Relaxed surfaces of TiO2 (P42/mnm)

Miller indices refer to the conventional cell with roughly a = 4.6 Å, c = 3.0 Å. A slab's termination, or an adsorbate's site, needn't be the most stable one. Unless it was free, the lattice is the bulk crystal's, which may come from another functional.

A (100) slab with H2O added as an adsorbate (2 H, 33 O and 16 Ti atoms), relaxed in r2SCAN with the first 16 atoms held:
51
Lattice="5.9073 4.5968 0 -5.9073 4.5968 0 0 0 23.3915" pbc="T T F"
O -4.437 3.915 6.05
O -1.483 3.913 6.051
O 1.471 3.914 6.051
O 4.424 3.914 6.051
Ti -2.96 4.415 7.021
Ti -0.006 4.415 7.02
Ti 2.948 4.415 7.021
Ti -0.006 9.013 7.021
O -4.436 5.624 7.802
O -1.484 5.624 7.801
O 1.469 5.623 7.801
O 4.424 5.623 7.801
O -2.96 3.236 8.414
O -0.006 3.236 8.414
O 2.948 3.237 8.414
O -0.006 7.834 8.414
Ti 1.475 2.156 9.245
Ti -1.498 2.16 9.266
Ti -1.483 6.757 9.267
Ti 1.474 6.752 9.262
O -0.006 1.355 10.139
O -0.005 5.943 10.15
O 2.942 5.946 10.139
O -2.957 5.956 10.148
O -1.498 3.643 10.743
O 1.47 3.636 10.735
O 4.434 3.661 10.723
O -4.425 3.647 10.761
Ti -0.043 4.412 11.547
Ti 2.977 4.395 11.609
Ti 0.063 9.138 11.627
Ti -3.036 4.553 11.725
O -4.446 5.533 12.46
O -1.474 5.517 12.466
O 1.472 5.522 12.454
O 4.42 5.531 12.458
O -0.036 3.311 13.086
O 2.997 3.288 13.08
O -0.023 7.91 13.078
O -2.966 3.324 13.163
Ti 1.398 6.777 13.72
Ti -1.396 2.146 13.784
Ti -1.5 6.679 13.862
Ti 1.487 2.46 14.282
O 0.026 6.176 14.807
O -0.065 1.582 14.852
O -2.918 6.173 14.879
O 2.92 6.218 14.895
H 2.747 5.364 15.343
O 1.531 3.89 15.416
H 0.781 4.513 15.451

A (100) slab with H2O added as an adsorbate (2 H, 33 O and 16 Ti atoms), relaxed in r2SCAN with the first 16 atoms held:
51
Lattice="5.9073 4.5968 0 -5.9073 4.5968 0 0 0 23.3915" pbc="T T F"
O -4.437 3.915 6.05
O -1.483 3.913 6.051
O 1.471 3.914 6.051
O 4.424 3.914 6.051
Ti -2.96 4.415 7.021
Ti -0.006 4.415 7.02
Ti 2.948 4.415 7.021
Ti -0.006 9.013 7.021
O -4.436 5.624 7.802
O -1.484 5.624 7.801
O 1.469 5.623 7.801
O 4.424 5.623 7.801
O -2.96 3.236 8.414
O -0.006 3.236 8.414
O 2.948 3.237 8.414
O -0.006 7.834 8.414
Ti 1.47 2.157 9.25
Ti -1.491 2.158 9.263
Ti 1.47 6.748 9.26
Ti -1.476 6.755 9.263
O -0.003 5.952 10.144
O 2.944 5.952 10.144
O -0.007 1.37 10.153
O -2.959 5.966 10.154
O 1.47 3.643 10.733
O -1.508 3.665 10.735
O 4.449 3.665 10.735
O -4.437 3.674 10.756
Ti -0.023 4.409 11.606
Ti 2.964 4.409 11.606
Ti -2.993 4.508 11.656
Ti 0.027 9.105 11.656
O -1.469 5.527 12.461
O 1.471 5.509 12.461
O 4.41 5.527 12.461
O -4.437 5.558 12.508
O -2.96 3.325 13.101
O -0.052 3.293 13.07
O 2.993 3.293 13.07
O -0.006 7.921 13.1
Ti -1.494 2.1 13.841
Ti -1.472 6.696 13.842
Ti 1.471 6.727 13.794
Ti 1.471 2.196 14.031
O -0.043 1.562 14.838
O -2.923 6.158 14.837
O 0.018 6.156 14.814
O 2.924 6.155 14.813
H 0.71 4.461 15.34
H 2.233 4.463 15.336
O 1.472 3.85 15.388

A (100) slab with NH3 added as an adsorbate (3 H, 1 N, 32 O and 16 Ti atoms), relaxed in r2SCAN with the first 16 atoms held:
52
Lattice="5.9073 4.5968 0 -5.9073 4.5968 0 0 0 23.3915" pbc="T T F"
O -4.437 3.915 6.05
O -1.483 3.913 6.051
O 1.471 3.914 6.051
O 4.424 3.914 6.051
Ti -2.96 4.415 7.021
Ti -0.006 4.415 7.02
Ti 2.948 4.415 7.021
Ti -0.006 9.013 7.021
O -4.436 5.624 7.802
O -1.484 5.624 7.801
O 1.469 5.623 7.801
O 4.424 5.623 7.801
O -2.96 3.236 8.414
O -0.006 3.236 8.414
O 2.948 3.237 8.414
O -0.006 7.834 8.414
Ti 1.478 6.753 9.242
Ti -1.482 2.157 9.271
Ti 1.471 2.155 9.264
Ti -1.498 6.759 9.261
O -2.964 5.946 10.139
O -0.007 5.953 10.135
O 2.951 5.954 10.148
O -0.006 1.347 10.154
O -4.443 3.637 10.741
O -1.481 3.662 10.721
O 1.488 3.65 10.756
O 4.418 3.637 10.759
Ti -2.932 4.403 11.599
Ti 0.065 4.551 11.617
Ti -0.041 9.009 11.57
Ti 2.875 4.546 11.725
O -1.484 5.544 12.449
O -4.442 5.526 12.46
O 1.464 5.527 12.458
O 4.433 5.523 12.471
O -2.93 3.298 13.08
O -0.032 3.319 13.051
O -0.027 7.927 13.132
O 2.943 3.333 13.178
Ti 1.404 2.188 13.723
Ti -1.491 2.11 13.847
Ti -1.403 6.724 13.802
Ti 1.497 7.041 14.267
O 0.014 1.648 14.818
O -0.06 6.147 14.844
O -3.004 6.155 14.86
O 2.991 6.188 14.886
H -3.267 5.251 15.219
N -4.299 3.849 15.618
H -5.124 4.42 15.78
H -3.917 3.552 16.51

A (100) slab with NH3 added as an adsorbate (3 H, 1 N, 32 O and 16 Ti atoms), relaxed in r2SCAN with the first 16 atoms held:
52
Lattice="5.9073 4.5968 0 -5.9073 4.5968 0 0 0 23.3915" pbc="T T F"
O -4.437 3.915 6.05
O -1.483 3.913 6.051
O 1.471 3.914 6.051
O 4.424 3.914 6.051
Ti -2.96 4.415 7.021
Ti -0.006 4.415 7.02
Ti 2.948 4.415 7.021
Ti -0.006 9.013 7.021
O -4.436 5.624 7.802
O -1.484 5.624 7.801
O 1.469 5.623 7.801
O 4.424 5.623 7.801
O -2.96 3.236 8.414
O -0.006 3.236 8.414
O 2.948 3.237 8.414
O -0.006 7.834 8.414
Ti 1.47 6.752 9.248
Ti 1.47 2.15 9.264
Ti -1.476 2.158 9.263
Ti -1.491 6.754 9.262
O -0.008 5.964 10.147
O 2.95 5.964 10.147
O -0.002 1.356 10.15
O -2.963 5.953 10.15
O -4.437 3.644 10.744
O -1.472 3.664 10.739
O 1.471 3.674 10.745
O 4.414 3.663 10.741
Ti -2.945 4.413 11.617
Ti 0.029 4.507 11.649
Ti 2.912 4.507 11.649
Ti -0.021 9.01 11.616
O -4.436 5.509 12.483
O -1.496 5.532 12.465
O 4.438 5.533 12.463
O 1.471 5.558 12.487
O -2.925 3.303 13.099
O -0.005 3.327 13.084
O 2.945 3.329 13.086
O -0.041 7.902 13.1
Ti -1.477 2.107 13.84
Ti 1.471 2.139 13.813
Ti -1.49 6.705 13.839
Ti 1.47 6.784 14.028
O 0.009 1.624 14.84
O -0.043 6.135 14.84
O 2.984 6.136 14.84
O -2.974 6.217 14.838
N -4.436 3.754 15.606
H -5.239 4.383 15.576
H -3.625 4.372 15.574
H 1.468 7.872 16.5

A (100) slab (32 O and 16 Ti atoms), relaxed in r2SCAN with the first 16 atoms held:
48
Lattice="5.9073 4.5968 0 -5.9073 4.5968 0 0 0 23.3915" pbc="T T F"
O -4.437 3.915 6.05
O -1.483 3.913 6.051
O 1.471 3.914 6.051
O 4.424 3.914 6.051
Ti -2.96 4.415 7.021
Ti -0.006 4.415 7.02
Ti 2.948 4.415 7.021
Ti -0.006 9.013 7.021
O -4.436 5.624 7.802
O -1.484 5.624 7.801
O 1.469 5.623 7.801
O 4.424 5.623 7.801
O -2.96 3.236 8.414
O -0.006 3.236 8.414
O 2.948 3.237 8.414
O -0.006 7.834 8.414
Ti -1.483 2.155 9.259
Ti 1.47 2.155 9.259
Ti -1.484 6.751 9.259
Ti 1.47 6.752 9.258
O -0.007 1.366 10.15
O -2.96 5.962 10.151
O -0.006 5.962 10.15
O 2.947 5.961 10.151
O -4.437 3.664 10.74
O -1.483 3.664 10.74
O 1.471 3.664 10.74
O 4.424 3.664 10.74
Ti -2.96 4.452 11.632
Ti -0.007 4.454 11.632
Ti 2.947 4.453 11.631
Ti -0.006 9.049 11.633
O -4.437 5.533 12.479
O -1.483 5.532 12.479
O 1.47 5.531 12.479
O 4.425 5.532 12.479
O -2.96 3.322 13.086
O -0.006 3.321 13.087
O 2.948 3.322 13.087
O -0.006 7.918 13.086
Ti -1.482 2.117 13.87
Ti 1.471 2.117 13.87
Ti -1.484 6.714 13.87
Ti 1.471 6.713 13.871
O -0.007 1.618 14.841
O -2.959 6.213 14.841
O -0.006 6.216 14.843
O 2.947 6.215 14.842
